Relaxed surfaces of SnCl2 (P-3m1)

Miller indices refer to the conventional cell with roughly a = 4.2 Å, c = 5.7 Å. A slab's termination, or an adsorbate's site, needn't be the most stable one. Unless it was free, the lattice is the bulk crystal's, which may come from another functional.

A (0001) slab (6 Cl and 3 Sn atoms), relaxed in r2SCAN+rVV10:
9
Lattice="4.2356 0 0 -2.1178 3.6681 0 0 0 28.676" pbc="T T F"
Cl 2.118 1.223 7.119
Sn 0 0 8.612
Cl 0 2.445 10.099
Cl 2.118 1.223 12.852
Sn 0 0 14.338
Cl 0 2.445 15.824
Cl 2.118 1.223 18.577
Sn 0 0 20.064
Cl 0 2.445 21.557

A (10-13) slab (20 Cl and 10 Sn atoms), relaxed in r2SCAN+rVV10 with the first 18 atoms held:
30
Lattice="4.2356 0 0 2.1178 12.3996 0 0 0 33.2545" pbc="T T F"
Cl 4.236 2.413 12.211
Sn 4.236 5.267 12.401
Cl 4.236 8.121 12.591
Cl 4.236 11.557 13.902
Sn 2.118 2.012 14.092
Cl 2.118 4.866 14.281
Cl 2.118 8.302 15.592
Sn 2.118 11.156 15.782
Cl 4.236 1.61 15.972
Cl 4.236 5.046 17.283
Sn 4.236 7.9 17.472
Cl 4.236 10.754 17.662
Cl 2.118 1.791 18.973
Sn 2.118 4.645 19.163
Cl 2.118 7.499 19.353
Cl 2.118 10.935 20.664
Sn 4.236 1.39 20.853
Cl 4.236 4.244 21.043
Cl 4.236 0.057 8.099
Cl 4.236 9.719 9.005
Sn 4.236 12.218 9.736
Cl 2.118 5.34 10.578
Sn 2.118 8.564 10.714
Cl 2.118 10.984 11.469
Cl 4.236 8.072 21.786
Sn 4.236 10.492 22.541
Cl 2.118 1.317 22.676
Sn 2.118 6.839 23.518
Cl 2.118 9.338 24.25
Cl 4.236 6.6 25.155

A (10-12) slab (14 Cl and 7 Sn atoms), relaxed in r2SCAN+rVV10 with the first 11 atoms held:
21
Lattice="4.2356 0 0 0 9.2991 0 0 0 31.6481" pbc="T T F"
Cl 0 4.182 11.648
Cl 2.118 6.97 13.238
Sn 2.118 4.129 13.57
Cl 2.118 1.288 13.902
Cl 0 4.076 15.492
Sn 0 1.235 15.824
Cl 0 7.694 16.156
Cl 2.118 1.182 17.746
Sn 2.118 7.641 18.078
Cl 2.118 4.8 18.41
Cl 0 7.588 20
Cl 0 1.253 7.994
Cl 2.118 8.023 9.396
Sn 2.118 1.322 9.649
Sn 0 7.23 11.3
Cl 0 0.464 11.575
Cl 0 2.006 20.073
Sn 0 4.54 20.349
Sn 2.118 1.148 21.999
Cl 2.118 3.747 22.252
Cl 0 1.218 23.654

A (01-11) slab (12 Cl and 6 Sn atoms), relaxed in r2SCAN+rVV10 with the first 6 atoms held:
18
Lattice="4.2356 0 0 -2.1178 6.7904 0 0 0 30.1693" pbc="T T F"
Cl 2.118 2.054 13.314
Sn 0 3.963 13.541
Cl 2.118 5.872 13.769
Cl 0 4.035 16.401
Sn 2.118 5.944 16.628
Cl 2.118 1.063 16.856
Cl 0 5.065 6.789
Sn 2.118 6.731 6.927
Cl 2.118 1.938 7.842
Cl 2.118 6.226 9.411
Sn 2.118 1.391 10.354
Cl 0 3.174 10.535
Cl 2.118 6.734 19.635
Sn 2.118 1.726 19.815
Cl 0 3.681 20.758
Cl 2.118 1.179 22.327
Sn 0 3.177 23.242
Cl 2.118 4.842 23.381

A (01-12) slab (14 Cl and 7 Sn atoms), relaxed in r2SCAN+rVV10 with the first 9 atoms held:
21
Lattice="4.2356 0 0 0 9.2991 0 0 0 28.6426" pbc="T T F"
Cl 2.118 7.664 11.648
Sn 0 5.788 12.067
Cl 2.118 3.911 12.486
Cl 0 1.259 13.902
Sn 2.118 8.681 14.321
Cl 0 6.805 14.74
Cl 2.118 4.152 16.156
Sn 0 2.276 16.575
Cl 2.118 0.4 16.995
Sn 0 9.207 7.01
Cl 2.118 2.084 7.273
Cl 2.118 7.588 7.467
Cl 0 0.26 9.508
Cl 0 4.114 9.453
Sn 2.118 2.37 9.848
Sn 2.118 5.694 18.794
Cl 0 7.804 19.134
Cl 0 3.95 19.189
Cl 2.118 0.476 21.176
Cl 2.118 5.98 21.37
Sn 0 8.156 21.632

A (10-10) slab (10 Cl and 5 Sn atoms), relaxed in r2SCAN+rVV10 with the first 7 atoms held:
15
Lattice="4.2356 0 0 0 5.7144 0 0 0 31.3978" pbc="T T F"
Sn 0 0 12.031
Cl 2.118 1.484 13.254
Cl 0 4.231 14.476
Sn 2.118 0 15.699
Cl 0 1.484 16.922
Cl 2.118 4.231 18.144
Sn 0 0 19.367
Cl 0 0.67 7.385
Sn 2.118 1.799 8.643
Cl 2.118 5.297 9.992
Cl 0 2.353 10.691
Cl 0 3.361 20.707
Cl 2.118 0.417 21.406
Sn 2.118 3.915 22.755
Cl 0 5.044 24.012

A (11-20) slab (32 Cl and 16 Sn atoms), relaxed in r2SCAN+rVV10 with the first 18 atoms held:
48
Lattice="5.7144 0 0 0 14.6724 0 0 0 31.2223" pbc="T T F"
Cl 1.484 1.223 13.493
Sn 0 3.668 13.493
Cl 4.231 6.114 13.493
Cl 1.484 8.559 13.493
Sn 0 11.004 13.493
Cl 4.231 13.45 13.493
Sn 0 0 15.611
Cl 4.231 2.445 15.611
Cl 1.484 4.891 15.611
Sn 0 7.336 15.611
Cl 4.231 9.782 15.611
Cl 1.484 12.227 15.611
Cl 1.484 1.223 17.729
Sn 0 3.668 17.729
Cl 4.231 6.114 17.729
Cl 1.484 8.559 17.729
Sn 0 11.004 17.729
Cl 4.231 13.45 17.729
Sn 0 0 7.287
Cl 4.393 2.478 7.474
Cl 1.322 12.194 7.474
Cl 1.491 0.921 9.124
Sn 0.172 3.861 9.113
Sn 5.543 10.811 9.113
Cl 4.223 13.752 9.124
Cl 4.238 5.758 9.378
Cl 1.476 8.914 9.378
Cl 4.507 2.575 10.977
Cl 1.207 12.098 10.977
Sn 0 0 11.33
Sn 0 7.336 11.419
Cl 1.523 4.958 11.686
Cl 4.191 9.714 11.686
Cl 4.191 2.378 19.537
Cl 1.523 12.295 19.537
Sn 0 0 19.803
Sn 0 7.336 19.893
Cl 1.207 4.762 20.245
Cl 4.507 9.911 20.245
Cl 1.476 1.578 21.844
Cl 4.238 13.094 21.844
Sn 5.543 3.475 22.109
Cl 4.223 6.416 22.098
Cl 1.491 8.257 22.098
Sn 0.172 11.197 22.109
Cl 1.322 4.858 23.748
Cl 4.393 9.814 23.748
Sn 0 7.336 23.935

A (10-11) slab (12 Cl and 6 Sn atoms), relaxed in r2SCAN+rVV10 with the first 10 atoms held:
18
Lattice="4.2356 0 0 2.1178 6.7904 0 0 0 33.3751" pbc="T T F"
Sn 4.236 0.846 12.057
Cl 2.118 5.067 13.314
Cl 2.118 1.434 13.888
Sn 4.236 5.655 15.144
Cl 4.236 3.085 16.401
Cl 2.118 6.243 16.975
Sn 2.118 3.673 18.231
Cl 2.118 1.104 19.487
Cl 4.236 4.261 20.061
Sn 4.236 1.692 21.318
Cl 4.236 1.953 7.57
Sn 2.118 2.9 8.956
Cl 2.118 0.522 10.02
Cl 4.236 3.321 11.024
Cl 2.118 6.007 22.351
Cl 2.118 2.016 23.355
Sn 4.236 6.428 24.419
Cl 4.236 0.585 25.805

A (11-22) slab (20 Cl and 10 Sn atoms), relaxed in r2SCAN+rVV10 with the first 14 atoms held:
30
Lattice="7.3362 0 0 0 7.1129 0 0 0 31.3593" pbc="T T F"
Cl 4.891 5.467 12.244
Cl 6.114 1.999 12.31
Sn 0 6.659 13.128
Cl 1.223 4.206 13.945
Cl 2.445 0.738 14.011
Sn 3.668 5.398 14.829
Cl 4.891 2.945 15.647
Cl 6.114 6.59 15.712
Sn 0 4.137 16.53
Cl 1.223 1.684 17.348
Cl 2.445 5.329 17.414
Sn 3.668 2.876 18.232
Cl 4.891 0.423 19.05
Cl 6.114 4.068 19.115
Cl 1.013 2.412 7.207
Sn 2.988 3.546 8.347
Cl 4.077 1.248 8.44
Cl 6.005 4.172 9.269
Sn 6.867 1.883 9.512
Cl 1.862 2.984 10.638
Cl 1.477 6.391 10.739
Sn 3.542 0.695 11.486
Sn 0.126 1.728 19.873
Cl 2.191 3.145 20.621
Cl 1.806 6.552 20.721
Sn 4.138 0.54 21.847
Cl 4.999 5.364 22.09
Cl 6.927 1.175 22.919
Sn 0.68 5.99 23.012
Cl 2.655 0.01 24.152

A (02-21) slab (20 Cl and 10 Sn atoms), relaxed in r2SCAN+rVV10 with the first 14 atoms held:
30
Lattice="4.2356 0 0 -2.1178 12.003 0 0 0 31.4184" pbc="T T F"
Cl 2.118 9.469 12.054
Cl 2.118 0.456 12.379
Sn 0 2.242 13.09
Cl 2.118 4.028 13.801
Cl 0 7.018 14.125
Sn 2.118 8.804 14.836
Cl 0 10.59 15.547
Cl 0 1.577 15.872
Sn 2.118 3.363 16.582
Cl 0 5.149 17.293
Cl 2.118 8.139 17.618
Sn 0 9.925 18.329
Cl 2.118 11.711 19.039
Cl 2.118 2.698 19.364
Cl 0 5.393 7.249
Sn 2.118 7.047 7.633
Cl 0 8.793 8.83
Cl 2.118 11.638 9.431
Sn 2.118 1.247 9.783
Cl 2.118 6.109 10.005
Cl 0 3.17 10.59
Sn 0 7.756 11.27
Sn 0 4.411 20.148
Cl 0 8.997 20.828
Cl 2.118 6.058 21.413
Sn 2.118 10.92 21.635
Cl 2.118 0.529 21.987
Cl 0 3.374 22.589
Sn 2.118 5.12 23.785
Cl 0 6.774 24.17
